Relaxed structures from a DFT study of randomly placed Ge atoms on Si sites in MoSi2 (I4/mmm); 3.2 per 100 lattice sites, or 5% of the Si sites

They can include metastable forms, forms that only their symmetry keeps from distorting, and reference structures, such as a clean host or a free molecule. Many lattices were held, and may come from another functional. Learned potentials proposed many of the starting structures, and made any amorphous part.

A periodic cell (6 Ge, 63 Mo and 120 Si atoms), relaxed in PBEsol with the lattice free:
189
Lattice="-11.1807 4.7928 3.9168 6.3902 9.5873 7.8346 1.5973 7.9901 -11.7526" pbc="T T T"
Mo 1.6 7.992 -11.747
Si 1.597 7.988 -9.125
Si -4.791 11.183 -9.129
Si -1.597 11.182 -9.13
Si 1.596 11.184 -9.129
Mo -3.195 9.586 -7.858
Mo 0.003 6.39 -7.836
Mo 0 9.586 -7.835
Mo 3.19 9.584 -7.832
Mo -3.194 12.782 -7.833
Si -1.576 7.969 -6.557
Si -4.813 11.207 -6.556
Si -1.576 11.205 -6.557
Si 1.596 7.987 -6.541
Si -7.985 11.186 -6.541
Si 1.594 11.181 -6.544
Ge 4.793 14.379 -6.522
Si -3.196 6.391 -5.212
Si 0.004 6.388 -5.208
Si -6.388 9.589 -5.208
Ge -3.194 9.589 -5.227
Si 0 9.588 -5.209
Si 3.193 9.586 -5.209
Si -6.393 12.787 -5.207
Si -3.195 12.782 -5.208
Si 0.004 12.786 -5.208
Si 3.173 12.763 -5.195
Si -6.41 15.956 -5.195
Si -3.172 15.955 -5.198
Si 0.001 15.977 -5.21
Si 3.173 15.998 -5.193
Si 6.412 15.998 -5.193
Mo -1.596 4.793 -3.918
Mo 1.597 4.794 -3.919
Mo -4.802 7.98 -3.91
Mo -1.583 7.981 -3.912
Mo 1.596 7.989 -3.921
Mo -7.988 11.185 -3.918
Mo -4.803 11.196 -3.909
Mo -1.586 11.196 -3.909
Mo 1.595 11.183 -3.918
Mo 4.791 11.185 -3.919
Mo -4.792 14.379 -3.918
Mo -1.593 14.378 -3.917
Mo 1.598 14.38 -3.916
Mo 4.792 14.381 -3.891
Mo -4.781 17.56 -3.9
Mo -1.594 17.574 -3.916
Mo 1.596 17.574 -3.912
Mo 4.794 17.575 -3.916
Si 0.002 3.198 -2.623
Si -3.172 6.411 -2.639
Si 0.001 6.391 -2.625
Si -9.581 9.588 -2.627
Si -6.389 9.589 -2.626
Si -3.194 9.589 -2.607
Si -0.001 9.587 -2.626
Si 3.194 9.587 -2.629
Si -6.391 12.783 -2.624
Si -3.194 12.782 -2.627
Si 0.002 12.782 -2.623
Si 3.197 12.785 -2.622
Si -6.39 15.979 -2.622
Si -3.192 15.974 -2.623
Si 0.002 15.977 -2.624
Si 3.199 15.975 -2.62
Si 6.389 15.977 -2.62
Ge -4.791 4.794 -1.308
Si -1.599 4.792 -1.292
Si 1.596 4.793 -1.293
Si -7.989 7.994 -1.291
Si -4.791 7.988 -1.29
Si -1.593 7.991 -1.291
Si 1.598 7.992 -1.301
Si -7.986 11.186 -1.294
Si -4.793 11.187 -1.293
Si -1.597 11.188 -1.294
Si 1.599 11.184 -1.298
Si 4.79 11.184 -1.299
Si -4.793 14.38 -1.293
Si -1.598 14.38 -1.295
Si 1.597 14.381 -1.293
Si 4.794 14.381 -1.29
Si -4.77 17.555 -1.275
Si -1.596 17.575 -1.291
Si 1.6 17.578 -1.295
Si 4.791 17.579 -1.295
Si -1.595 20.773 -1.288
Mo -3.183 3.185 0.009
Mo 0 3.195 0
Mo -6.398 6.405 0.012
Mo -3.182 6.401 0.008
Mo -0.002 6.388 -0.004
Mo 3.182 6.402 -0.013
Mo -6.39 9.588 -0.004
Mo -3.192 9.588 -0.002
Mo 0 9.589 -0.003
Mo 3.193 9.59 -0.028
Mo -6.389 12.784 -0.004
Mo -3.193 12.785 -0.005
Mo -0.001 12.786 -0.005
Mo 3.195 12.783 -0.001
Mo -3.19 15.975 0.002
Mo -0.001 15.977 -0.006
Mo 3.196 15.979 0
Mo -3.191 19.173 0.003
Mo 0 19.173 0.002
Si -1.596 1.597 1.295
Si -7.987 4.795 1.298
Si -4.79 4.795 1.312
Si -1.597 4.792 1.291
Si 1.596 4.791 1.289
Si -7.988 7.99 1.293
Si -4.788 7.99 1.291
Si -1.596 7.99 1.292
Si 1.572 7.975 1.272
Si -7.987 11.186 1.287
Si -4.791 11.185 1.286
Si -1.596 11.185 1.288
Si 1.577 11.206 1.276
Si 4.811 11.21 1.274
Si -4.792 14.382 1.288
Si -1.595 14.382 1.29
Si 1.599 14.382 1.289
Si 4.793 14.381 1.292
Si -4.792 17.578 1.295
Si -1.595 17.577 1.292
Si 1.578 17.557 1.278
Si -9.585 6.394 2.624
Si -6.39 6.394 2.626
Si -3.191 6.393 2.623
Si -0.004 6.389 2.624
Si 3.171 6.414 2.619
Si -6.389 9.585 2.602
Si -3.192 9.583 2.621
Si 0 9.588 2.621
Ge 3.195 9.589 2.606
Si -6.391 12.785 2.616
Si -3.194 12.783 2.601
Si -0.001 12.789 2.621
Si 3.193 12.785 2.623
Si 6.395 12.788 2.626
Si -3.193 15.981 2.622
Si 0.001 15.976 2.62
Si -3.19 19.177 2.623
Mo -7.989 4.796 3.918
Mo -1.594 4.793 3.916
Mo 1.585 4.781 3.908
Mo -7.999 7.978 3.908
Mo -4.779 7.975 3.908
Mo -1.597 7.987 3.918
Mo 1.574 7.991 3.919
Mo -4.788 11.181 3.892
Mo -1.589 11.173 3.904
Mo 1.588 11.197 3.926
Mo 4.805 11.196 3.926
Mo -4.799 14.394 3.904
Mo -1.586 14.393 3.907
Mo 1.599 14.382 3.892
Mo -4.787 17.58 3.915
Mo -1.599 17.581 3.913
Si -9.587 6.389 5.209
Si -6.389 6.393 5.208
Si -3.189 6.388 5.206
Si 0.001 6.391 5.21
Ge -6.391 9.581 5.221
Si -3.195 9.585 5.205
Si -0.002 9.588 5.207
Si 3.194 9.587 5.228
Si -6.364 12.762 5.189
Ge -3.19 12.787 5.223
Si -0.021 12.764 5.196
Si 3.215 12.764 5.196
Si -3.193 15.979 5.207
Si -0.016 16.004 5.195
Si 1.597 11.189 6.546
Si 4.798 11.184 6.547
Si -4.786 11.179 6.575
Si -1.58 11.161 6.56
Si -4.809 14.402 6.554
Si -1.574 14.403 6.559
Mo -6.366 12.782 7.834
Mo -0.011 12.773 7.845
Mo -3.193 15.98 7.832
Mo -3.19 12.784 7.862
Si -4.79 11.183 9.138
Si -1.599 11.187 9.136
Si 1.598 11.185 9.127
Si -4.783 14.382 9.13

A periodic cell (6 Ge, 63 Mo and 120 Si atoms), relaxed in PBEsol with the lattice free:
189
Lattice="-11.1869 4.7954 3.9169 6.3939 9.5918 7.8363 -1.599 7.9936 -11.7548" pbc="T T T"
Si -1.602 7.993 -9.127
Si -7.971 11.167 -9.114
Si -4.791 11.193 -9.127
Si -1.599 11.189 -9.129
Mo -6.378 9.6 -7.825
Mo -3.196 9.593 -7.838
Mo -0.005 9.59 -7.834
Mo -9.59 12.789 -7.812
Mo -3.196 12.788 -7.836
Mo 0.003 12.784 -7.838
Si -4.791 7.992 -6.542
Si -1.602 7.993 -6.543
Si -11.188 11.193 -6.537
Si -7.994 11.191 -6.538
Si -4.792 11.19 -6.54
Si -1.599 11.189 -6.542
Si -3.197 6.395 -5.213
Si -0.001 6.395 -5.231
Si -9.592 9.592 -5.21
Si -6.391 9.593 -5.21
Si -3.197 9.593 -5.213
Si -0.001 9.591 -5.212
Si -9.59 12.788 -5.208
Si -6.397 12.782 -5.21
Si -3.195 12.788 -5.21
Si 0.004 12.783 -5.209
Si -9.609 15.96 -5.198
Si -6.371 15.963 -5.197
Si -0.001 15.988 -5.213
Si 3.195 15.987 -5.21
Mo -1.61 4.786 -3.929
Mo -7.99 7.994 -3.92
Mo -4.793 7.995 -3.921
Mo -1.61 8.004 -3.929
Mo -11.19 11.19 -3.92
Mo -7.991 11.189 -3.918
Mo -4.794 11.19 -3.919
Mo -1.597 11.19 -3.92
Mo 1.598 11.189 -3.917
Mo -7.991 14.386 -3.919
Mo -4.805 14.37 -3.91
Mo -1.586 14.375 -3.91
Mo 1.601 14.385 -3.92
Mo -7.995 17.58 -3.894
Mo -4.805 17.594 -3.91
Si -0.004 3.204 -2.63
Si -6.385 6.401 -2.632
Si -3.194 6.396 -2.629
Ge 0 6.397 -2.611
Si -9.589 9.59 -2.628
Si -6.392 9.592 -2.628
Si -3.198 9.597 -2.63
Si 0 9.59 -2.628
Si -9.589 12.788 -2.626
Si -6.394 12.785 -2.624
Si -3.193 12.786 -2.625
Si 0.002 12.787 -2.624
Si 3.196 12.787 -2.623
Si -9.587 15.983 -2.62
Si -6.395 15.986 -2.619
Si -3.217 15.961 -2.618
Si 0.025 15.963 -2.637
Si 3.195 15.987 -2.623
Si -4.793 4.798 -1.297
Si -1.618 4.779 -1.282
Si -11.188 7.995 -1.298
Si -7.99 7.993 -1.298
Si -4.792 7.996 -1.299
Si -1.619 8.016 -1.282
Si 1.619 8.016 -1.283
Si -7.992 11.189 -1.296
Si -4.796 11.192 -1.296
Si -1.596 11.192 -1.296
Si 1.598 11.191 -1.295
Si -7.99 14.386 -1.295
Si -4.799 14.381 -1.29
Si -1.595 14.387 -1.291
Si 1.603 14.383 -1.291
Si -7.991 17.581 -1.29
Si -4.794 17.586 -1.289
Ge -1.596 17.585 -1.307
Si 1.599 17.585 -1.29
Si -4.82 20.766 -1.273
Mo -0.004 0.002 0.002
Mo -3.195 3.198 0
Mo -0.004 3.199 0.002
Mo -9.601 6.404 -0.012
Mo -6.377 6.407 -0.01
Mo -3.195 6.394 -0.004
Mo 0 6.394 0.021
Mo -9.579 9.581 -0.012
Mo -6.392 9.591 -0.006
Mo -3.198 9.596 -0.004
Mo 0.001 9.592 -0.005
Mo 3.197 9.596 0.001
Mo -9.579 12.8 -0.013
Mo -6.394 12.788 -0.003
Mo -3.195 12.788 -0.005
Mo 0.003 12.786 -0.002
Mo 3.196 12.788 -0.002
Mo -6.394 15.985 -0.001
Mo -3.207 15.975 0.008
Mo 0.014 15.975 0.007
Mo 3.197 15.986 -0.001
Mo -6.398 19.181 0.005
Mo -3.207 19.193 0.01
Si -1.6 1.599 1.295
Ge -7.99 4.798 1.313
Si -4.794 4.797 1.291
Si -1.596 4.801 1.296
Si 1.598 4.798 1.295
Si -7.988 7.988 1.286
Si -4.788 7.999 1.288
Si -1.595 7.992 1.292
Si 1.594 7.996 1.292
Si -7.994 11.191 1.287
Si -4.797 11.193 1.287
Si -1.596 11.192 1.289
Si 1.6 11.192 1.291
Si -7.988 14.391 1.289
Si -4.796 14.388 1.292
Si -1.594 14.389 1.29
Si 1.601 14.387 1.294
Si 4.794 14.387 1.291
Si -4.795 17.584 1.295
Si -1.596 17.584 1.313
Si -9.613 6.414 2.636
Si -6.37 6.414 2.637
Si -3.193 6.396 2.618
Si 0 6.397 2.622
Si 3.176 6.415 2.638
Si -9.568 9.571 2.635
Si -6.394 9.592 2.6
Si -3.192 9.592 2.617
Si -0.001 9.591 2.617
Si 3.198 9.594 2.623
Si -6.396 12.792 2.62
Si -3.197 12.792 2.6
Si 0.003 12.791 2.621
Si 3.197 12.792 2.621
Si -6.392 15.988 2.622
Si -3.197 15.986 2.624
Si 0.005 15.987 2.622
Si -6.393 19.184 2.625
Mo -4.795 4.791 3.914
Mo -7.999 7.977 3.909
Mo -4.78 7.983 3.91
Mo -1.597 7.992 3.892
Mo 1.6 7.995 3.919
Mo -8.003 11.2 3.907
Mo -4.799 11.193 3.893
Mo -1.586 11.181 3.905
Mo 1.604 11.193 3.911
Mo 4.791 11.193 3.92
Mo -4.807 14.399 3.907
Mo -1.585 14.398 3.905
Mo 1.601 14.387 3.916
Mo -4.796 17.586 3.915
Si -9.591 6.387 5.214
Si -6.392 6.39 5.214
Si -3.211 6.369 5.194
Si 0.023 6.373 5.197
Si 3.199 6.391 5.217
Ge -6.396 9.588 5.224
Si -3.217 9.617 5.193
Si 0.025 9.611 5.192
Si 3.197 9.594 5.211
Si -6.391 12.789 5.205
Ge -3.194 12.794 5.221
Si 0.002 12.79 5.206
Si 3.193 12.79 5.207
Si -6.394 15.993 5.207
Si -3.197 15.988 5.206
Ge -1.595 7.993 6.522
Si 1.602 11.192 6.539
Si 4.795 11.193 6.543
Si -1.573 14.413 6.535
Si -4.8 11.193 6.573
Si -1.574 11.167 6.552
Si -4.818 14.412 6.553
Mo 0.016 9.599 7.822
Mo 3.2 9.591 7.836
Mo -6.396 12.789 7.835
Mo 0.012 12.78 7.826
Mo -3.21 12.784 7.851
Si -4.799 11.187 9.14
Si -1.619 11.215 9.12
Si 1.624 11.206 9.117
Si -4.792 14.389 9.131

A periodic cell (6 Ge, 63 Mo and 120 Si atoms), relaxed in PBEsol with the lattice free:
189
Lattice="-4.7964 -4.7975 11.7559 -9.5856 9.5898 0.0008 -6.395 -9.5949 -7.8372" pbc="T T T"
Mo -9.584 -6.4 -7.835
Si -11.165 -4.819 -6.556
Si -14.407 -1.583 -6.554
Si -7.993 -7.997 -6.543
Si -9.586 -6.4 -5.209
Si -6.394 -6.396 -5.231
Ge -12.785 -3.198 -5.228
Si -9.59 -3.199 -5.213
Si -15.985 -0.002 -5.208
Si -12.787 -0.007 -5.21
Mo -8.004 -8.008 -3.927
Mo -11.178 -4.81 -3.91
Mo -8.002 -4.789 -3.927
Mo -4.785 -4.788 -3.927
Mo -14.396 -1.593 -3.91
Mo -11.178 -1.592 -3.909
Mo -7.999 -1.612 -3.926
Mo -14.374 1.584 -3.926
Mo -11.187 1.595 -3.916
Si -9.596 -9.599 -2.628
Si -12.781 -6.394 -2.627
Si -9.588 -6.398 -2.624
Ge -6.395 -6.396 -2.61
Si -15.984 -3.202 -2.627
Si -12.785 -3.2 -2.606
Si -9.595 -3.199 -2.628
Si -6.393 -3.199 -2.629
Si -3.19 -3.199 -2.63
Si -15.983 -0.002 -2.624
Si -12.783 -0.007 -2.628
Si -9.587 -0.003 -2.624
Ge -6.391 -0.002 -2.609
Si -12.787 3.193 -2.627
Si -9.593 3.197 -2.626
Si -11.189 -7.996 -1.295
Si -8.016 -8.016 -1.279
Si -14.384 -4.795 -1.295
Si -11.185 -4.8 -1.292
Si -8.013 -4.778 -1.279
Si -4.775 -4.778 -1.281
Si -17.579 -1.607 -1.297
Si -14.388 -1.604 -1.296
Si -11.186 -1.6 -1.292
Si -8.011 -1.622 -1.279
Si -4.773 -1.622 -1.28
Si -1.599 -1.599 -1.293
Si -14.363 1.574 -1.28
Si -11.188 1.595 -1.295
Si -8.011 1.617 -1.279
Si -4.771 1.616 -1.279
Si -11.187 4.792 -1.293
Si -7.989 4.795 -1.296
Mo -12.785 -9.597 0
Mo -9.598 -9.596 0
Mo -15.971 -6.389 0.008
Mo -12.779 -6.399 0.001
Mo -9.59 -6.399 0.001
Mo -6.395 -6.398 0.024
Mo -15.984 -3.202 -0.024
Mo -12.785 -3.201 0.002
Mo -9.594 -3.201 0.006
Mo -6.392 -3.201 -0.002
Mo -3.192 -3.199 0.004
Mo -15.983 -0.005 0.001
Mo -12.782 -0.005 -0.001
Mo -9.588 -0.003 -0.002
Mo -6.391 -0.003 0.023
Mo -3.196 -0.003 -0.001
Mo -0.006 0.002 -0.002
Mo -12.786 3.194 -0.002
Mo -9.594 3.195 -0.001
Mo -6.391 3.194 0.002
Mo -9.59 6.391 0.002
Si -11.191 -11.197 1.295
Si -14.385 -7.999 1.299
Si -11.188 -7.996 1.295
Si -7.992 -7.994 1.298
Si -17.603 -4.821 1.28
Si -14.361 -4.819 1.282
Si -11.188 -4.799 1.297
Si -7.99 -4.802 1.298
Si -4.798 -4.801 1.297
Si -17.603 -1.584 1.281
Si -14.363 -1.583 1.28
Si -11.188 -1.603 1.296
Si -7.987 -1.599 1.297
Si -4.796 -1.598 1.298
Si -1.598 -1.598 1.296
Si -14.386 1.597 1.298
Si -11.188 1.597 1.29
Si -7.985 1.596 1.297
Si -4.794 1.595 1.299
Si -11.187 4.794 1.296
Si -8.011 4.774 1.281
Si -12.785 -9.596 2.626
Si -9.596 -9.592 2.629
Si -15.984 -6.398 2.625
Si -12.782 -6.402 2.629
Si -9.59 -6.398 2.627
Si -6.396 -6.398 2.628
Si -19.178 -3.203 2.628
Ge -15.985 -3.203 2.608
Si -12.786 -3.201 2.626
Si -9.588 -3.202 2.627
Si -6.392 -3.201 2.622
Si -3.198 -3.198 2.626
Si -15.984 -0.007 2.627
Si -12.782 0.001 2.624
Si -9.59 0 2.603
Si -6.39 -0.002 2.627
Si -3.197 -0.002 2.625
Si -12.784 3.192 2.62
Si -9.592 3.191 2.624
Si -6.389 3.199 2.625
Si -9.587 6.393 2.628
Mo -11.192 -11.195 3.916
Mo -14.384 -7.998 3.919
Mo -11.189 -7.997 3.917
Mo -7.993 -7.997 3.917
Mo -17.593 -4.813 3.928
Mo -14.371 -4.809 3.925
Mo -11.186 -4.801 3.917
Mo -7.991 -4.8 3.919
Mo -4.799 -4.795 3.916
Mo -17.592 -1.594 3.927
Mo -14.378 -1.595 3.924
Mo -11.196 -1.612 3.909
Mo -7.976 -1.616 3.907
Mo -4.794 -1.603 3.919
Mo -1.602 -1.6 3.917
Mo -14.384 1.594 3.92
Mo -11.197 1.605 3.887
Mo -7.979 1.607 3.911
Mo -4.793 1.597 3.92
Mo -11.189 4.792 3.918
Mo -7.997 4.786 3.924
Si -12.786 -9.592 5.213
Si -9.591 -9.593 5.213
Si -15.961 -6.379 5.2
Si -12.786 -6.4 5.214
Si -9.588 -6.399 5.211
Si -6.396 -6.398 5.212
Si -19.179 -3.204 5.213
Si -15.984 -3.203 5.232
Si -12.789 -3.203 5.211
Si -9.587 -3.199 5.211
Si -6.39 -3.204 5.209
Si -3.198 -3.198 5.212
Si -15.983 -0.005 5.213
Si -12.804 -0.025 5.2
Ge -9.568 -0.021 5.217
Si -6.391 -0.001 5.21
Si -12.81 3.218 5.197
Si -9.567 3.214 5.199
Si -11.188 -7.996 6.544
Si -7.992 -7.996 6.541
Si -14.381 -4.799 6.548
Si -11.187 -4.8 6.526
Si -7.991 -4.8 6.544
Si -4.801 -4.795 6.546
Si -17.582 -1.603 6.545
Si -14.388 -1.605 6.546
Si -4.797 -1.601 6.544
Si -14.385 1.592 6.545
Ge -11.205 1.614 6.539
Si -11.185 4.794 6.541
Si -11.207 -1.621 6.56
Si -7.964 -1.624 6.559
Si -7.968 1.617 6.559
Mo -9.579 -6.408 7.828
Mo -6.395 -6.397 7.837
Mo -12.798 -3.194 7.832
Mo -9.577 -3.191 7.829
Mo -6.389 -3.203 7.84
Mo -3.199 -3.198 7.837
Mo -15.982 -0.005 7.838
Mo -12.797 -0.014 7.846
Mo -12.803 3.205 7.845
Mo -9.576 -0.012 7.868
Si -7.992 -4.8 9.13
Si -4.798 -4.797 9.134
Si -11.185 -1.602 9.135
Si -7.987 -1.596 9.135
Si -14.386 1.594 9.132
Si -11.185 1.593 9.152
Si -6.393 -3.2 10.463
Si -9.589 0 10.463
Si -12.789 3.19 10.464
Mo -11.188 1.595 11.736
